Relaxed point defects in Ag2CuAsO4 (P1)

Each is one defect in a periodic cell, named by the atoms that it adds and removes. Nearby atoms may have rearranged, and its site needn't be the most stable one. Unless it was free, the lattice is the bulk crystal's, which may come from another functional.

One Ag vacancy (Ag15As8Cu8O32, net moment 1 μB), relaxed in r2SCAN:
63
Lattice="-0.7887 -10.0851 0.082 5.8938 0.6728 -8.5889 10.3907 5.0953 -0.0849" pbc="T T T"
Ag 10.414 -4.547 -8.56
Ag 10.802 0.515 -8.576
Ag 15.783 0.538 -8.561
O 14.735 4.096 -7.601
O 9.277 -0.929 -7.455
O 14.277 -0.933 -7.47
O 11.958 2.419 -7.479
O 8.919 -5.979 -7.418
O 6.587 -2.665 -7.396
O 11.514 -2.625 -7.446
O 6.164 -7.693 -7.322
As 5.329 -1.89 -6.494
As 10.3 -1.881 -6.479
As 10.74 3.181 -6.522
As 4.906 -6.978 -6.412
Ag 12.439 -4.602 -6.367
Ag 7.704 0.499 -6.255
Ag 12.745 0.458 -6.291
Ag 7.327 -4.658 -6.189
O 4.469 -3.178 -5.793
O 9.407 -3.149 -5.811
O 9.865 1.909 -5.835
O 3.997 -8.206 -5.688
O 11.489 4.171 -5.359
O 6.052 -0.912 -5.298
O 11.04 -0.906 -5.303
O 5.614 -5.98 -5.219
Cu 9.741 0.682 -4.383
Cu 4.364 -4.407 -4.329
Cu 9.372 -4.369 -4.335
Cu 4.741 0.616 -4.324
Ag 13.041 2.719 -4.337
Ag 8.05 2.754 -4.282
Ag 12.599 -2.351 -4.242
Ag 7.627 -2.337 -4.244
O 6.162 -3.824 -3.159
O 8.788 -0.449 -3.169
O 6.55 1.257 -3.181
O 11.531 1.259 -3.187
O 3.395 -5.518 -3.1
O 8.426 -5.454 -3.078
O 11.12 -3.794 -3.119
O 3.762 -0.48 -3.092
As 7.581 0.323 -2.213
As 2.167 -4.78 -2.143
As 7.193 -4.709 -2.127
As 2.515 0.241 -2.129
Ag 4.621 -2.447 -2.023
Ag 10.02 2.701 -1.98
Ag 4.185 -7.502 -1.896
Ag 9.565 -2.438 -1.885
O 1.306 -6.067 -1.461
O 6.301 -6.006 -1.497
O 1.645 -1.035 -1.452
O 6.676 -0.924 -1.51
O 2.917 -3.805 -0.962
O 7.857 -3.695 -0.961
O 3.271 1.221 -0.958
O 8.343 1.291 -1.041
Cu 6.62 -2.204 -0.074
Cu 7.052 2.857 -0.107
Cu 1.209 -7.268 0.031
Cu 1.738 -2.258 0.005

One interstitial He atom (Ag12As6Cu6HeO24), relaxed in r2SCAN with the lattice free:
49
Lattice="-2.543 -7.229 -4.3393 1.7035 -7.8053 4.2151 -7.6447 7.4115 4.3226" pbc="T T T"
As -2.69 -4.455 -2.016
O -2.591 -6.144 -1.78
O -2.25 -8.719 -0.971
O -2.148 -3.653 -0.623
Cu -3.462 -7.001 -0.342
Ag -5.292 -5.004 -0.341
Cu -8.437 -1.876 -0.184
Ag -0.654 -9.979 -0.114
Cu -3.517 -1.989 -0.02
O -4.506 -7.927 0.916
O -6.844 -6.376 0.893
O -6.677 -1.385 1.021
O -1.705 -6.423 1.112
O -4.479 -3.141 1.116
O -1.373 -1.374 1.129
O -4.023 1.783 1.203
O -2.539 -11.804 1.751
As -5.832 -7.334 1.84
Ag -3.809 -9.893 2.033
Ag -3.343 -5.011 1.972
As -5.703 -2.343 2.045
Ag -8.155 0.148 2.043
As -0.709 -7.331 2.128
As -0.419 -2.374 2.106
As -5.277 2.626 2.051
Ag -8.36 -4.976 2.208
Ag -3.015 -0.114 2.251
O -1.354 -3.644 2.734
O -1.631 -8.603 2.763
O -6.579 -3.55 2.814
O -6.252 1.424 2.765
O -5.154 -6.409 3.121
O -4.884 -1.317 3.133
O -4.603 3.627 3.235
O 0.011 -6.353 3.325
Ag -3.24 -2.779 4.11
Ag -3.469 -7.731 4.165
Ag -8.32 -7.308 4.232
Cu -1.382 -4.84 4.216
Cu -6.197 0.247 4.247
Cu -6.295 -5.424 4.263
Ag -7.83 2.436 4.324
He -5.743 -2.492 4.987
O -4.54 -4.405 5.141
O -7.521 -4.449 5.289
O -6.814 4.315 5.485
O -7.111 -0.729 5.592
O -4.014 -1.523 6.729
Ag -6.494 -2.488 7.181

One interstitial H atom (Ag16As8Cu8HO32, charge +1), loosely relaxed in r2SCAN:
65
Lattice="-0.7887 -10.0851 0.082 5.8938 0.6728 -8.5889 4.4969 4.4225 8.504" pbc="T T T"
Ag 5.905 0.657 -8.549
Ag 5.496 -4.338 -8.439
As 4.92 -6.848 -6.439
As 5.596 -1.79 -6.414
O 4.035 -8.181 -5.866
O 4.752 -3.139 -5.821
O 6.191 -0.743 -5.204
O 5.578 -5.947 -5.144
Cu 4.842 0.789 -4.385
Cu 4.442 -4.262 -4.313
Ag 2.776 -2.183 -4.296
Ag 2.38 -7.237 -4.182
Ag 7.645 -2.124 -3.969
O 6.652 1.442 -3.206
O 3.475 -5.363 -3.083
O 6.182 -3.688 -3.119
O 3.859 -0.298 -3.148
As 2.584 0.458 -2.25
As 7.29 -4.593 -2.189
As 7.693 0.501 -2.24
As 2.246 -4.584 -2.145
Ag 4.655 -2.245 -1.98
Ag 4.303 -7.347 -1.918
O 1.699 -0.841 -1.594
O 6.812 -0.825 -1.625
O 6.488 -5.933 -1.524
O 1.317 -5.832 -1.459
O 2.507 -8.646 -0.958
O 8.021 -3.605 -0.999
O 8.424 1.429 -1.007
O 3.013 -3.629 -0.948
Ag 5.073 0.142 -0.153
Ag 4.661 -5.062 -0.058
Cu 1.763 -2.025 -0.097
Cu 6.724 -2.015 -0.133
Cu 7.179 2.996 -0.103
Cu 1.295 -7.088 -0.008
O 3.547 -1.294 1.01
O 9.084 3.469 1.004
O 3.133 -6.473 1.104
O 5.739 -3.145 1.09
O 8.44 -1.435 1.085
O 6.197 1.917 1.124
O 0.33 -8.197 1.229
O 1.1 -3.138 1.363
As 4.582 -2.234 1.963
As 4.941 2.688 2.035
H 2.557 -3.341 2.133
Ag 6.623 -5.202 2.198
Ag 1.953 -0.036 2.335
Ag 6.989 0.006 2.288
Ag 1.425 -5.499 2.399
O 3.464 -3.498 2.585
O 4.058 1.407 2.711
O 4.874 -6.37 3.28
O 5.259 -1.436 3.285
Cu 3.51 -4.808 4.102
Cu 4.001 0.209 4.192
Ag 2.263 2.218 4.264
O 5.292 -4.265 5.322
O 5.762 0.798 5.345
O 2.611 -5.942 5.37
O 3.044 -0.914 5.402
Ag 4.182 2.152 6.53
Ag 3.816 -2.899 6.624

One interstitial H atom (Ag16As8Cu8HO32, charge -1), loosely relaxed in r2SCAN:
65
Lattice="-0.7887 -10.0851 0.082 5.8938 0.6728 -8.5889 4.4969 4.4225 8.504" pbc="T T T"
Ag 5.514 -4.361 -8.515
As 5.008 -6.791 -6.472
As 5.492 -1.762 -6.491
O 4.568 -3.051 -5.88
O 4.131 -8.095 -5.822
O 5.725 -5.829 -5.257
O 6.193 -0.803 -5.262
Cu 4.449 -4.225 -4.38
Cu 4.873 0.806 -4.407
Ag 2.396 -7.224 -4.227
Ag 7.332 -7.176 -4.163
O 3.459 -5.33 -3.172
O 6.247 -3.615 -3.247
O 3.918 -0.312 -3.179
O 6.599 1.401 -3.211
As 2.236 -4.583 -2.204
As 7.22 -4.599 -2.244
As 2.685 0.458 -2.239
As 7.601 0.479 -2.191
Ag 4.698 -2.279 -2.009
Ag 4.333 -7.238 -1.846
O 6.378 -5.969 -1.707
O 1.806 -0.823 -1.556
O 6.718 -0.832 -1.581
O 1.331 -5.859 -1.545
O 2.634 -8.635 -0.976
O 3.011 -3.643 -0.998
O 7.9 -3.639 -0.999
O 8.289 1.45 -0.957
Cu 1.333 -7.08 -0.054
Cu 1.741 -2.035 -0.081
Cu 6.687 -2.003 -0.079
Ag 4.536 -4.919 0.021
Ag 4.965 0.016 0.021
Cu 7.266 2.989 -0.034
H 5.773 -5.869 0.807
O 8.488 -1.416 1.048
O 9.017 3.624 1.007
O 3.483 -1.442 1.114
O 0.35 -8.207 1.164
O 3.045 -6.542 1.166
O 0.837 -3.191 1.157
O 5.791 -3.068 1.21
O 6.074 1.798 1.154
As 4.505 -2.366 2.12
As 4.834 2.583 2.071
Ag 1.912 -0.07 2.309
Ag 6.906 -0.105 2.308
Ag 1.56 -5.158 2.375
Ag 6.551 -5.123 2.404
O 3.615 -3.686 2.719
O 3.893 1.313 2.725
O 5.541 3.531 3.303
O 5.18 -1.418 3.371
Cu 3.59 -4.869 4.216
Ag 7.272 2.248 4.169
Cu 3.906 0.175 4.256
Ag 1.936 -2.811 4.36
O 5.369 -4.267 5.357
O 5.725 0.835 5.36
O 2.649 -5.962 5.459
O 3.01 -0.931 5.54
Ag 4.165 2.142 6.586
Ag 3.776 -2.996 6.654
Ag 3.725 -5.637 8.538

One interstitial Mg atom (Ag16As8Cu8MgO32, charge +2), loosely relaxed in r2SCAN:
65
Lattice="-0.7887 -10.0851 0.082 5.8938 0.6728 -8.5889 4.4969 4.4225 8.504" pbc="T T T"
As 5.425 -1.783 -6.568
As 5.163 -6.812 -6.532
O 4.524 -3.089 -5.958
O 4.486 -8.272 -5.94
O 5.756 -5.815 -5.282
O 6.096 -0.834 -5.319
Ag 2.888 -7.088 -4.549
Cu 4.882 0.73 -4.482
Cu 4.472 -4.202 -4.446
Ag 7.503 -2.327 -4.251
Ag 7.936 2.818 -4.188
O 3.768 -0.209 -3.264
O 3.587 -5.286 -3.166
O 6.648 1.073 -3.2
O 6.116 -3.734 -3.082
As 2.325 -4.523 -2.275
As 7.807 0.267 -2.27
As 7.125 -4.755 -2.169
As 2.619 0.54 -2.21
Ag 4.321 -7.405 -2.054
Ag 4.66 -2.129 -2.055
O 6.328 -6.202 -1.756
O 1.363 -5.898 -1.846
O 7.251 -1.249 -1.697
O 1.787 -0.76 -1.511
O 2.675 -8.605 -0.978
O 2.988 -3.675 -0.963
O 8.406 1.276 -1.036
O 7.648 -3.976 -0.748
Cu 1.408 -6.982 -0.233
Cu 7.09 2.897 -0.203
Ag 4.718 -5.013 -0.08
Cu 1.798 -2.056 -0.088
Cu 6.589 -2.099 -0.145
Ag 0.026 -0.104 0.001
Ag 4.99 0.019 -0.044
Ag -0.298 -5.024 0.069
O 8.892 3.542 0.923
O 3.116 -6.342 1.022
O 8.51 -1.558 1.025
O 0.545 -8.083 1.069
O 0.827 -3.185 1.134
O 6.075 1.924 1.09
O 5.68 -3.118 1.191
O 3.485 -1.379 1.249
As 4.862 2.783 1.981
Ag 7.031 -0.001 2.051
Ag 6.642 -5.097 2.192
As 4.567 -2.272 2.189
Ag 1.597 -5.124 2.34
Ag 1.883 -0.026 2.31
O 3.886 1.585 2.681
O 4.84 -6.295 3.221
O 5.47 -1.335 3.349
O 3.817 -3.264 3.368
Cu 3.955 0.423 4.128
Ag 7.265 2.31 4.086
Cu 3.497 -4.943 4.265
Mg 4.757 -2.227 5.088
O 3.242 -0.918 5.302
O 5.818 0.89 5.277
O 2.569 -6.022 5.502
O 5.205 -4.126 5.554
Ag 4.19 2.089 6.549
Ag 3.483 -3.173 7.363

One interstitial Li atom (Ag16As8Cu8LiO32, charge +1), loosely relaxed in r2SCAN:
65
Lattice="-0.7887 -10.0851 0.082 5.8938 0.6728 -8.5889 4.4969 4.4225 8.504" pbc="T T T"
Ag 5.456 -4.422 -8.453
As 5.294 -1.781 -6.48
As 4.93 -6.86 -6.335
O 4.415 -3.141 -5.963
O 3.8 -7.893 -5.577
O 5.704 -5.835 -5.202
O 5.84 -0.852 -5.153
Cu 4.446 -4.205 -4.379
Ag 2.885 -2.056 -4.317
Ag 7.729 -2.113 -4.338
Cu 4.713 0.883 -4.285
Ag 2.159 -7.122 -3.91
O 6.249 -3.587 -3.257
O 6.654 1.38 -3.288
O 3.426 -5.179 -3.092
O 3.856 -0.262 -3.005
As 7.264 -4.521 -2.257
As 7.704 0.509 -2.259
Ag 4.444 -7.168 -2.207
As 2.251 -4.267 -2.21
As 2.538 0.366 -2.109
Ag 4.816 -2.208 -2
O 6.353 -5.792 -1.588
O 6.883 -0.824 -1.601
O 1.65 -0.919 -1.49
O 1.254 -5.412 -1.394
Cu 2.057 -7.012 -1.035
O 8 -3.573 -1.042
O 3.057 -3.377 -0.999
O 8.372 1.504 -1.046
O 3.212 1.276 -0.79
Cu 7.07 3.094 -0.202
Cu 6.766 -2.022 -0.093
Ag 4.49 -4.998 -0.022
Ag 9.518 -4.996 0.048
Ag 5.124 0.027 -0.047
Cu 1.691 -2.036 0.066
O 8.577 -1.503 1.018
O 8.834 3.603 0.997
O 5.685 -3.089 1.064
O 6.179 1.977 1.051
Li 1.998 -8.375 1.153
O 3.032 -6.532 1.158
O 3.472 -1.305 1.155
O 0.75 -3.152 1.284
O 0.209 -8.512 1.489
As 4.986 2.733 2.037
As 4.513 -2.309 2.068
Ag 6.537 -5.007 2.183
Ag 6.952 -0.078 2.19
Ag 1.505 -5.148 2.399
Ag 1.815 -0.372 2.633
O 4.045 1.418 2.608
O 3.626 -3.588 2.749
O 4.9 -6.365 3.306
O 5.301 -1.356 3.254
Cu 3.999 0.229 4.112
Cu 3.557 -4.831 4.19
Ag 1.493 -7.854 4.337
O 5.733 1.032 5.257
O 2.599 -5.964 5.393
O 3.085 -0.87 5.391
O 5.245 -4.315 5.515
Ag 3.734 -2.829 6.551
Ag 4.11 2.186 6.591

One interstitial S atom (Ag16As8Cu8O32S, charge -2), loosely relaxed in r2SCAN:
65
Lattice="-0.7887 -10.0851 0.082 5.8938 0.6728 -8.5889 4.4969 4.4225 8.504" pbc="T T T"
As 5.141 -6.532 -6.36
As 5.33 -1.803 -6.432
O 4.203 -7.821 -5.744
O 4.36 -2.994 -5.707
O 6.114 -0.758 -5.335
O 5.795 -5.593 -5.111
Cu 4.849 0.954 -4.446
Cu 4.369 -4.208 -4.258
Ag 2.736 -2.06 -4.105
Ag 2.226 -7.371 -3.93
O 6.262 -3.487 -3.382
O 6.736 1.58 -3.421
O 3.923 -0.142 -3.259
O 3.551 -5.343 -2.986
As 7.687 0.612 -2.388
As 7.207 -4.423 -2.316
Ag 4.878 -2.27 -2.256
As 2.191 -4.711 -2.147
As 2.765 0.251 -1.953
Ag 4.332 -7.386 -1.945
O 1.316 -6.131 -1.788
O 6.726 -0.577 -1.683
O 6.336 -5.681 -1.586
O 7.846 -3.315 -1.187
O 8.436 1.587 -1.199
O 3.403 -1.248 -1.097
O 2.709 -8.597 -0.899
O 2.678 -4.014 -0.681
S 0.815 -0.386 -0.648
Cu 6.726 -1.704 -0.181
Cu 7.112 3.088 -0.249
Cu 1.326 -7.059 -0.12
Cu 1.913 -2.224 -0.145
Ag 4.694 -4.91 0.051
Ag 4.784 -0.094 0.365
Ag 8.543 -4.429 0.657
O 5.771 -2.912 0.913
O 6.188 2.014 1.038
O 3.138 -6.414 1.149
O 8.625 -1.258 1.067
O 8.708 3.527 1.15
O 0.578 -3.273 1.155
O 0.593 -7.886 1.416
O 3.123 -2.082 1.832
Ag 1.77 -0.075 1.854
As 4.86 2.582 1.974
As 4.717 -2.51 2.205
Ag 6.97 0.022 2.208
Ag 1.727 -4.967 2.342
O 4.029 1.125 2.353
Ag 6.478 -5.346 2.501
O 4.676 -4.054 2.949
O 5.426 -1.39 3.286
O 5.364 3.282 3.435
Cu 3.97 0.156 4.001
Ag 2.059 -2.757 4.066
Ag 1.641 -7.787 4.23
Cu 3.677 -4.911 4.246
O 2.518 -5.883 5.341
O 3.032 -0.877 5.305
O 5.759 0.728 5.359
O 5.364 -4.534 5.585
Ag 3.806 -2.973 6.431
Ag 4.312 2.192 6.522
Ag 4.139 -0.575 8.37

One interstitial S atom (Ag16As8Cu8O32S), loosely relaxed in r2SCAN:
65
Lattice="-0.7887 -10.0851 0.082 5.8938 0.6728 -8.5889 4.4969 4.4225 8.504" pbc="T T T"
As 4.964 -6.813 -6.507
As 5.629 -1.799 -6.424
O 4.04 -8.154 -6.018
O 6.262 -0.589 -5.378
O 6.072 -3.175 -5.273
O 5.559 -5.989 -5.15
Cu 4.905 0.88 -4.516
Cu 4.685 -4.071 -4.422
Ag 2.389 -7.21 -4.256
Ag 7.312 -7.196 -4.28
Ag 7.603 -2.114 -3.956
O 3.367 -5.147 -3.458
O 4.012 -0.144 -3.184
O 6.592 1.476 -3.122
O 5.907 -3.816 -2.727
As 2.191 -4.572 -2.323
As 2.695 0.534 -2.298
As 7.616 0.496 -2.183
Ag 4.275 -7.146 -1.997
As 7.093 -4.703 -1.915
Ag 4.595 -2.091 -1.89
O 1.882 -0.883 -1.783
O 1.449 -5.986 -1.746
O 6.795 -0.874 -1.576
O 6.336 -6.011 -1.1
O 2.937 -3.656 -1.091
O 2.545 -8.626 -0.946
O 8.377 1.388 -0.948
O 7.912 -3.657 -0.84
Cu 1.725 -1.992 -0.252
Cu 1.236 -7.068 -0.193
Ag -0.659 -10.023 0
Ag -0.311 -5 0.036
Ag 4.482 -4.985 0.029
Cu 6.643 -2.048 -0.044
Ag 4.938 0.035 0.034
Cu 7.553 2.901 0.516
O 5.78 2.19 0.592
O 9.2 3.673 0.93
O 0.876 -3.081 1.002
O 8.524 -1.398 0.979
O 0.376 -8.136 1.147
O 2.844 -6.413 1.096
O 3.442 -1.484 1.062
O 5.657 -3.162 1.192
As 4.749 2.714 1.883
As 4.377 -2.44 2.12
Ag 6.76 -0.408 2.228
Ag 1.973 0.015 2.228
Ag 1.558 -5.179 2.28
Ag 6.491 -5.107 2.365
S 8.043 1.66 2.426
O 4.103 1.28 2.528
O 3.501 -3.688 2.84
O 4.658 -6.396 3.177
O 5.099 -1.452 3.322
Cu 3.886 0.206 4.12
Cu 3.418 -4.884 4.364
Ag 7.003 2.449 4.475
O 5.318 -4.263 5.299
O 2.953 -0.881 5.407
O 5.558 0.827 5.358
O 2.38 -6.01 5.568
Ag 3.702 -2.964 6.62
Ag 4.07 2.151 6.612

One interstitial S atom (Ag16As8Cu8O32S, charge -1, atomic moments summing to 1 μB), loosely relaxed in r2SCAN:
65
Lattice="-0.7887 -10.0851 0.082 5.8938 0.6728 -8.5889 4.4969 4.4225 8.504" pbc="T T T"
As 4.961 -6.812 -6.502
As 5.618 -1.797 -6.4
O 4.016 -8.139 -6.02
O 6.272 -0.573 -5.364
O 6.135 -3.147 -5.274
O 5.532 -5.996 -5.132
Cu 4.922 0.881 -4.527
Cu 4.679 -4.07 -4.428
Ag 2.395 -7.212 -4.275
Ag 7.322 -7.178 -4.295
Ag 7.623 -2.108 -3.937
O 3.362 -5.194 -3.402
O 4.049 -0.13 -3.169
O 6.606 1.488 -3.121
O 5.897 -3.793 -2.723
As 2.182 -4.601 -2.294
As 2.715 0.529 -2.302
As 7.627 0.502 -2.183
Ag 4.27 -7.148 -2.013
As 7.092 -4.681 -1.936
Ag 4.578 -2.097 -1.889
O 1.905 -0.9 -1.818
O 1.404 -5.997 -1.717
O 6.801 -0.863 -1.575
O 6.337 -6 -1.154
O 2.931 -3.685 -1.063
O 2.534 -8.641 -0.93
O 8.381 1.396 -0.946
O 7.911 -3.644 -0.85
Cu 1.691 -1.993 -0.287
Cu 1.223 -7.081 -0.171
Cu 6.642 -2.047 -0.052
Ag -0.667 -10.017 0.007
Ag 4.51 -5.002 0.023
Ag 4.951 0.032 0.046
Ag -0.308 -4.984 0.063
Cu 7.548 2.912 0.454
O 5.747 2.182 0.569
O 0.833 -3.06 0.97
O 3.442 -1.492 1.037
O 8.538 -1.408 0.961
O 9.189 3.716 0.998
O 2.836 -6.41 1.086
O 0.383 -8.149 1.179
O 5.663 -3.166 1.184
As 4.75 2.717 1.868
As 4.376 -2.443 2.102
Ag 6.772 -0.412 2.246
Ag 1.979 -0.011 2.241
Ag 1.551 -5.186 2.26
Ag 6.529 -5.165 2.323
O 4.077 1.304 2.536
S 8.016 1.639 2.469
O 3.497 -3.683 2.826
O 4.642 -6.387 3.167
O 5.094 -1.453 3.306
Cu 3.895 0.219 4.123
Cu 3.438 -4.876 4.36
Ag 6.988 2.444 4.488
O 5.346 -4.265 5.29
O 2.967 -0.872 5.413
O 5.551 0.805 5.392
O 2.383 -5.993 5.555
Ag 3.712 -2.987 6.629
Ag 4.06 2.178 6.619

One interstitial Cl atom (Ag16As8ClCu8O32, charge -1), loosely relaxed in r2SCAN:
65
Lattice="-0.7887 -10.0851 0.082 5.8938 0.6728 -8.5889 4.4969 4.4225 8.504" pbc="T T T"
Ag 5.449 -4.481 -8.461
As 5.4 -1.854 -6.568
As 4.952 -6.934 -6.506
O 4.386 -8.542 -6.259
O 4.875 -3.409 -6.084
O 6.062 -0.966 -5.279
O 5.061 -6.249 -4.965
Cu 4.872 0.728 -4.637
Cu 4.457 -4.261 -4.459
Ag 2.598 -7.07 -4.369
Ag 2.898 -2.216 -4.35
Ag 7.642 -2.304 -4.193
Ag 7.764 2.615 -4.21
O 4.001 -0.261 -3.262
O 3.51 -5.161 -3.073
O 6.185 -3.797 -3.063
O 6.423 1.161 -3.018
As 2.805 0.534 -2.312
As 7.632 0.274 -2.215
As 2.259 -4.447 -2.13
Ag 4.398 -7.098 -1.984
As 7.233 -4.551 -1.957
Ag 4.705 -2.201 -2.038
O 7.123 -6.28 -1.913
O 7.07 -1.26 -1.712
O 1.855 -0.725 -1.711
O 1.41 -5.796 -1.544
O 2.709 -8.573 -1.025
O 8.327 1.171 -0.958
O 2.999 -3.525 -0.898
O 6.822 -4.079 -0.385
Cu 7.236 2.924 -0.388
Cu 1.731 -1.827 -0.212
Cu 6.537 -1.998 -0.058
Cu 1.403 -6.977 -0.041
Ag 4.774 -4.97 -0.022
Ag 9.475 -5.037 0.024
Ag 4.958 0.046 -0.005
O 3.376 -6.488 0.899
O 0.767 -2.971 0.924
O 6.28 1.888 0.91
O 8.421 -1.62 0.987
O 8.747 3.452 1.07
O 3.42 -1.264 1.232
O 0.561 -7.963 1.325
O 5.676 -2.855 1.4
Ag 1.984 -4.713 1.56
As 5.091 2.652 1.907
Ag 6.549 -4.89 2.219
Ag 6.959 -0.049 2.191
As 4.406 -2.158 2.304
Ag 1.832 -0.018 2.299
O 4.231 1.341 2.529
O 3.54 -3.432 3.001
O 5.925 3.594 3.077
O 5.236 -1.215 3.469
Cl 2.163 -6.016 3.738
Cu 3.913 0.34 4.098
Cu 4.03 -5.022 4.411
O 5.584 -4.148 5.228
O 2.99 -0.834 5.268
O 5.745 0.947 5.412
Ag 3.947 -2.714 6.42
Ag 4.139 2.209 6.389
O 3.002 -4.836 6.476

One interstitial Cl atom (Ag16As8ClCu8O32, charge +1), loosely relaxed in r2SCAN:
65
Lattice="-0.7887 -10.0851 0.082 5.8938 0.6728 -8.5889 4.4969 4.4225 8.504" pbc="T T T"
As 5.361 -1.734 -6.472
As 5.209 -6.422 -6.422
O 4.537 -3.018 -5.723
O 4.209 -7.545 -5.607
O 6.192 -0.719 -5.38
O 5.992 -5.463 -5.245
Cu 4.978 1.077 -4.51
Cu 4.577 -4.217 -4.266
Ag 2.226 -7.31 -4.011
O 4.134 -0.155 -3.418
O 6.733 1.561 -3.312
O 6.311 -3.517 -3.198
O 3.699 -5.245 -2.954
As 2.913 0.247 -2.261
As 7.676 0.58 -2.28
As 7.292 -4.458 -2.163
Ag 4.787 -2.273 -2.247
As 2.272 -4.727 -2.141
Ag 4.348 -7.31 -1.928
O 1.532 -6.241 -1.829
O 2.833 -1.389 -1.67
O 6.688 -0.617 -1.611
O 6.401 -5.68 -1.402
O 7.993 -3.341 -1.076
O 3.503 1.309 -1.063
O 8.44 1.554 -1.103
O 2.67 -3.971 -0.662
Cl 0.597 -0.391 -0.304
Cu 1.37 -7.127 -0.152
Cu 1.839 -2.224 -0.23
Cu 6.689 -1.832 -0.185
Cu 7.137 2.991 -0.155
Ag 4.671 -5.011 0.123
Ag 4.846 -0.081 0.203
Ag 8.168 -4.344 0.971
O 5.865 -3.021 1.023
O 8.665 -1.149 1.036
O 3.115 -6.525 1.089
O 0.624 -3.15 1.056
O 6.155 1.88 1.061
O 0.525 -7.951 1.317
O 3.375 -1.667 1.295
O 8.612 3.538 1.252
As 4.854 2.539 1.982
As 4.637 -2.454 2.099
Ag 1.769 -4.874 2.206
Ag 6.962 -0.093 2.227
Ag 1.86 0.042 2.233
O 4.012 1.146 2.491
O 4.117 -3.966 2.721
Ag 6.35 -5.248 2.831
O 5.31 -1.463 3.319
O 5.419 3.355 3.368
Cu 3.938 0.131 4.095
Cu 3.546 -4.894 4.233
Ag 1.94 -2.749 4.228
Ag 7.213 2.11 4.159
Ag 1.555 -7.79 4.272
O 3.019 -0.911 5.405
O 5.778 0.663 5.376
O 2.578 -5.928 5.465
O 5.333 -4.694 5.485
Ag 4.267 2.15 6.372
Ag 3.876 -2.946 6.489
Ag 4.232 -0.569 8.334

One interstitial Cl atom (Ag16As8ClCu8O32, atomic moments summing to 1 μB), loosely relaxed in r2SCAN:
65
Lattice="-0.7887 -10.0851 0.082 5.8938 0.6728 -8.5889 4.4969 4.4225 8.504" pbc="T T T"
As 5.375 -1.743 -6.481
As 5.221 -6.424 -6.418
O 4.582 -3.048 -5.753
O 4.22 -7.551 -5.614
O 6.214 -0.74 -5.384
O 6 -5.482 -5.232
Cu 4.965 1.082 -4.515
Cu 4.506 -4.221 -4.285
Ag 2.233 -7.306 -4.01
O 4.129 -0.156 -3.422
O 6.743 1.574 -3.315
O 6.297 -3.531 -3.217
O 3.671 -5.263 -2.96
As 2.918 0.239 -2.256
As 7.684 0.588 -2.29
As 7.283 -4.456 -2.181
Ag 4.796 -2.293 -2.213
As 2.259 -4.729 -2.141
Ag 4.353 -7.316 -1.911
O 1.513 -6.241 -1.84
O 2.82 -1.392 -1.681
O 6.691 -0.611 -1.632
O 6.406 -5.694 -1.432
O 7.969 -3.345 -1.084
O 3.511 1.297 -1.054
O 8.455 1.548 -1.108
O 2.68 -3.979 -0.666
Cl 0.595 -0.372 -0.288
Cu 1.343 -7.123 -0.172
Cu 1.855 -2.222 -0.216
Cu 6.683 -1.798 -0.189
Cu 7.124 3.018 -0.159
Ag 4.698 -4.979 0.131
Ag 4.842 -0.076 0.232
Ag 8.115 -4.329 0.981
O 0.632 -3.148 1.031
O 5.867 -2.979 1.024
O 8.671 -1.156 1.043
O 3.118 -6.519 1.095
O 6.17 1.903 1.069
O 0.534 -7.948 1.313
O 3.346 -1.692 1.324
O 8.625 3.531 1.252
As 4.857 2.544 1.981
As 4.635 -2.452 2.111
Ag 1.764 -4.882 2.193
Ag 6.979 -0.068 2.242
Ag 1.845 0.068 2.269
O 4.029 1.132 2.466
O 4.172 -3.989 2.715
Ag 6.358 -5.265 2.851
O 5.295 -1.461 3.332
O 5.407 3.34 3.385
Cu 3.935 0.136 4.086
Cu 3.544 -4.896 4.214
Ag 1.944 -2.768 4.228
Ag 7.224 2.13 4.175
Ag 1.583 -7.783 4.268
O 3.015 -0.913 5.39
O 5.756 0.67 5.398
O 2.583 -5.918 5.455
O 5.329 -4.704 5.51
Ag 4.271 2.179 6.387
Ag 3.86 -2.969 6.482
Ag 4.23 -0.582 8.317

One interstitial Ni atom (Ag16As8Cu8NiO32, charge +2, atomic moments summing to 2.1 μB), loosely relaxed in r2SCAN:
65
Lattice="-0.7887 -10.0851 0.082 5.8938 0.6728 -8.5889 4.4969 4.4225 8.504" pbc="T T T"
As 5.132 -6.794 -6.422
As 5.361 -1.867 -6.436
O 4.427 -8.288 -6.001
O 4.63 -3.285 -5.867
O 6.084 -0.903 -5.232
O 5.704 -5.87 -5.121
Cu 4.928 0.778 -4.49
Ag 2.521 -7.144 -4.316
Cu 4.464 -4.311 -4.282
O 3.963 -0.368 -3.27
O 6.655 1.37 -3.281
O 6.266 -3.646 -3.195
O 3.461 -5.308 -3.019
As 2.774 0.505 -2.417
As 7.664 0.44 -2.263
As 7.282 -4.591 -2.211
As 2.199 -4.487 -2.166
Ag 4.381 -7.27 -2.033
Ag 4.725 -2.316 -1.982
O 6.383 -5.85 -1.496
O 1.253 -5.735 -1.506
O 6.753 -0.805 -1.545
O 1.813 -0.547 -1.414
O 2.673 -8.628 -1.053
O 8.367 1.473 -1.09
O 8.007 -3.604 -1.004
O 2.911 -3.488 -0.971
Cu 6.76 -2.067 -0.095
Cu 1.688 -1.95 -0.084
Cu 7.066 2.947 -0.148
Ni 0.964 -9.235 0
Ag 4.608 -4.974 -0.024
Ag 5.017 -0.029 -0.02
Ag 9.881 0.108 0.006
Cu 1.449 -6.74 0.056
Ag 9.091 -5.123 0.323
O 8.589 -1.531 1.036
O 5.78 -3.161 1.15
O 0.709 -3.111 1.089
O 3.529 -1.445 1.084
O 6.092 1.847 1.074
O 3.179 -6.396 1.153
O 8.648 3.424 1.228
O 0.723 -7.953 1.344
As 4.533 -2.398 2.084
As 4.902 2.637 2.052
Ag 6.978 -0.122 2.223
Ag 1.52 -5.077 2.398
Ag 6.477 -5.033 2.426
Ag 1.913 -0.279 2.398
O 3.612 -3.663 2.747
O 3.968 1.376 2.705
O 5.28 -1.418 3.273
O 5.657 3.572 3.267
Ag 7.311 2.155 4.116
Cu 3.606 -4.917 4.208
Cu 4.008 0.104 4.173
Ag 2.299 2.144 4.262
Ag 1.913 -2.865 4.359
O 5.436 -4.244 5.197
O 5.719 0.864 5.298
O 3.022 -1.005 5.416
O 2.639 -6.015 5.452
Ag 4.176 2.162 6.555
Ag 3.906 -3 6.667
